Relaxed structures: Ca(001) on Nb2C(0001) (anti-CdI2 structure)

The metal film is strained to fit the substrate, and the learned potential PET-MAD placed it. DFT then relaxed the substrate's upper half and the film's two nearest planes, with the rest of the film rigid.

The interface (28 C, 32 Ca and 56 Nb atoms), relaxed in r2SCAN+rVV10:
116
Lattice="0 5.416 0 -21.8885 0 0 0 0 29.9056" pbc="T T F"
Nb -20.325 0.903 5.5
Nb -17.198 0.903 5.5
Nb -14.071 0.903 5.5
Nb -10.944 0.903 5.5
Nb -7.817 0.903 5.5
Nb -4.691 0.903 5.5
Nb -1.563 0.903 5.5
Nb -18.762 3.611 5.5
Nb -15.635 3.611 5.5
Nb -12.508 3.611 5.5
Nb -9.381 3.611 5.5
Nb -6.254 3.611 5.5
Nb -3.127 3.611 5.5
Nb 0 3.611 5.5
C -18.762 0 6.696
C -15.635 0 6.696
C -12.508 0 6.696
C -9.381 0 6.696
C -6.254 0 6.696
C -3.127 0 6.696
C 0 0 6.696
C -20.325 2.708 6.696
C -17.198 2.708 6.696
C -14.071 2.708 6.696
C -10.944 2.708 6.696
C -7.817 2.708 6.696
C -4.69 2.708 6.696
C -1.563 2.708 6.696
Nb -18.762 1.805 7.938
Nb -15.635 1.805 7.938
Nb -12.508 1.805 7.938
Nb -9.381 1.805 7.938
Nb -6.254 1.805 7.938
Nb -3.127 1.805 7.938
Nb 0 1.805 7.938
Nb -20.325 4.513 7.938
Nb -17.198 4.513 7.938
Nb -14.071 4.513 7.938
Nb -10.944 4.513 7.938
Nb -7.817 4.513 7.938
Nb -4.69 4.513 7.938
Nb -1.563 4.513 7.938
Nb -17.202 0.909 10.435
Nb -14.069 0.907 10.447
Nb -10.951 0.908 10.441
Nb -7.816 0.911 10.437
Nb -4.695 0.91 10.448
Nb -1.564 0.913 10.434
Nb -21.885 3.617 10.442
Nb -18.768 3.615 10.446
Nb -15.634 3.617 10.434
Nb -9.384 3.62 10.434
Nb -6.254 3.618 10.449
Nb -3.132 3.619 10.436
Nb -20.326 0.908 10.455
Nb -12.511 3.616 10.453
C -21.88 0.006 11.678
C -15.629 0.016 11.668
C -9.385 0.022 11.665
C -3.139 0.016 11.67
C -20.325 2.694 11.689
C -17.206 2.724 11.667
C -14.065 2.704 11.684
C -10.957 2.716 11.676
C -7.809 2.722 11.671
C -4.699 2.701 11.685
C -1.562 2.73 11.666
C -18.773 5.414 11.683
C -12.513 5.402 11.689
C -6.251 5.408 11.686
Nb -18.753 1.795 12.907
Nb -15.643 1.835 12.881
Nb -12.505 1.772 12.907
Nb -9.381 1.848 12.871
Nb -6.262 1.78 12.905
Nb -3.121 1.83 12.89
Nb -0.013 1.809 12.904
Nb -20.33 4.479 12.907
Nb -17.195 4.544 12.876
Nb -14.084 4.498 12.907
Nb -10.936 4.521 12.902
Nb -7.83 4.534 12.893
Nb -4.685 4.491 12.905
Nb -1.569 4.555 12.872
Ca -20.461 0.628 15.746
Ca -4.077 0.619 15.749
Ca -12.273 3.334 15.746
Ca -6.765 3.329 15.747
Ca -14.98 0.627 15.751
Ca -9.528 0.6 15.752
Ca -17.744 3.337 15.753
Ca -1.316 3.309 15.753
Ca -17.734 0.627 18.728
Ca -12.262 0.62 18.727
Ca -6.791 0.619 18.728
Ca -1.318 0.623 18.727
Ca -20.47 3.328 18.726
Ca -14.998 3.334 18.729
Ca -9.526 3.331 18.726
Ca -4.054 3.328 18.729
Ca -20.471 0.624 21.598
Ca -14.999 0.624 21.598
Ca -9.526 0.624 21.598
Ca -4.054 0.624 21.598
Ca -17.735 3.332 21.598
Ca -12.262 3.332 21.598
Ca -6.79 3.332 21.598
Ca -1.318 3.332 21.598
Ca -17.735 0.624 24.372
Ca -12.262 0.624 24.372
Ca -6.79 0.624 24.372
Ca -1.318 0.624 24.372
Ca -20.471 3.332 24.372
Ca -14.999 3.332 24.372
Ca -9.526 3.332 24.372
Ca -4.054 3.332 24.372

The strained film alone (32 Ca atoms), relaxed in r2SCAN+rVV10:
32
Lattice="0 5.416 0 -21.8885 0 0 0 0 29.9056" pbc="T T F"
Ca -20.471 0.624 16.026
Ca -14.999 0.624 16.025
Ca -9.527 0.625 16.024
Ca -4.055 0.624 16.026
Ca -17.735 3.331 16.024
Ca -12.263 3.332 16.026
Ca -6.791 3.332 16.026
Ca -1.319 3.333 16.024
Ca -17.735 0.623 18.755
Ca -12.262 0.624 18.756
Ca -6.791 0.623 18.756
Ca -1.318 0.623 18.755
Ca -20.471 3.331 18.756
Ca -14.999 3.331 18.756
Ca -9.526 3.331 18.755
Ca -4.054 3.331 18.756
Ca -20.471 0.624 21.598
Ca -14.999 0.624 21.598
Ca -9.526 0.624 21.598
Ca -4.054 0.624 21.598
Ca -17.735 3.332 21.598
Ca -12.262 3.332 21.598
Ca -6.79 3.332 21.598
Ca -1.318 3.332 21.598
Ca -17.735 0.624 24.372
Ca -12.262 0.624 24.372
Ca -6.79 0.624 24.372
Ca -1.318 0.624 24.372
Ca -20.471 3.332 24.372
Ca -14.999 3.332 24.372
Ca -9.526 3.332 24.372
Ca -4.054 3.332 24.372

The substrate's slab alone (28 C and 56 Nb atoms), relaxed in r2SCAN+rVV10:
84
Lattice="0 5.416 0 -21.8885 0 0 0 0 29.9056" pbc="T T F"
Nb -20.325 0.903 5.5
Nb -17.198 0.903 5.5
Nb -14.071 0.903 5.5
Nb -10.944 0.903 5.5
Nb -7.817 0.903 5.5
Nb -4.691 0.903 5.5
Nb -1.563 0.903 5.5
Nb -18.762 3.611 5.5
Nb -15.635 3.611 5.5
Nb -12.508 3.611 5.5
Nb -9.381 3.611 5.5
Nb -6.254 3.611 5.5
Nb -3.127 3.611 5.5
Nb 0 3.611 5.5
C -18.762 0 6.696
C -15.635 0 6.696
C -12.508 0 6.696
C -9.381 0 6.696
C -6.254 0 6.696
C -3.127 0 6.696
C 0 0 6.696
C -20.325 2.708 6.696
C -17.198 2.708 6.696
C -14.071 2.708 6.696
C -10.944 2.708 6.696
C -7.817 2.708 6.696
C -4.69 2.708 6.696
C -1.563 2.708 6.696
Nb -18.762 1.805 7.938
Nb -15.635 1.805 7.938
Nb -12.508 1.805 7.938
Nb -9.381 1.805 7.938
Nb -6.254 1.805 7.938
Nb -3.127 1.805 7.938
Nb 0 1.805 7.938
Nb -20.325 4.513 7.938
Nb -17.198 4.513 7.938
Nb -14.071 4.513 7.938
Nb -10.944 4.513 7.938
Nb -7.817 4.513 7.938
Nb -4.69 4.513 7.938
Nb -1.563 4.513 7.938
Nb -20.324 0.913 10.453
Nb -17.197 0.913 10.453
Nb -14.07 0.913 10.453
Nb -10.943 0.913 10.453
Nb -7.816 0.913 10.453
Nb -4.689 0.913 10.453
Nb -1.562 0.913 10.453
Nb -18.76 3.621 10.453
Nb -15.633 3.621 10.453
Nb -12.506 3.621 10.453
Nb -9.379 3.621 10.453
Nb -6.252 3.621 10.453
Nb -3.125 3.621 10.453
Nb 0.002 3.621 10.453
C -18.76 0.008 11.693
C -15.633 0.008 11.693
C -12.506 0.008 11.693
C -9.379 0.008 11.693
C -6.252 0.008 11.693
C -3.125 0.008 11.693
C 0.002 0.008 11.693
C -20.324 2.716 11.693
C -17.197 2.716 11.693
C -14.07 2.716 11.693
C -10.943 2.716 11.693
C -7.816 2.716 11.693
C -4.689 2.716 11.693
C -1.562 2.716 11.693
Nb -18.76 1.81 12.889
Nb -15.633 1.81 12.889
Nb -12.506 1.81 12.889
Nb -9.379 1.81 12.889
Nb -6.252 1.81 12.889
Nb -3.125 1.81 12.889
Nb 0.002 1.81 12.889
Nb -20.323 4.518 12.889
Nb -17.197 4.518 12.889
Nb -14.07 4.518 12.889
Nb -10.943 4.518 12.889
Nb -7.816 4.518 12.889
Nb -4.689 4.518 12.889
Nb -1.562 4.518 12.889

The strained film alone (32 Ca atoms), relaxed in r2SCAN+rVV10:
32
Lattice="0 5.416 0 -21.8885 0 0 0 0 29.9056" pbc="T T F"
Ca -20.462 0.237 14.745
Ca -14.99 0.237 14.745
Ca -9.518 0.237 14.745
Ca -4.046 0.237 14.745
Ca -17.726 2.945 14.745
Ca -12.254 2.945 14.745
Ca -6.782 2.945 14.745
Ca -1.31 2.945 14.745
Ca -17.73 0.237 17.526
Ca -12.258 0.237 17.526
Ca -6.786 0.237 17.526
Ca -1.314 0.237 17.526
Ca -20.466 2.945 17.526
Ca -14.994 2.945 17.526
Ca -9.522 2.945 17.526
Ca -4.05 2.945 17.526
Ca -20.467 0.236 20.392
Ca -14.995 0.236 20.392
Ca -9.523 0.236 20.392
Ca -4.051 0.236 20.392
Ca -17.731 2.944 20.392
Ca -12.259 2.944 20.392
Ca -6.787 2.944 20.392
Ca -1.315 2.944 20.392
Ca -17.731 0.236 23.166
Ca -12.259 0.236 23.166
Ca -6.787 0.236 23.166
Ca -1.315 0.236 23.166
Ca -20.467 2.944 23.166
Ca -14.995 2.944 23.166
Ca -9.523 2.944 23.166
Ca -4.051 2.944 23.166
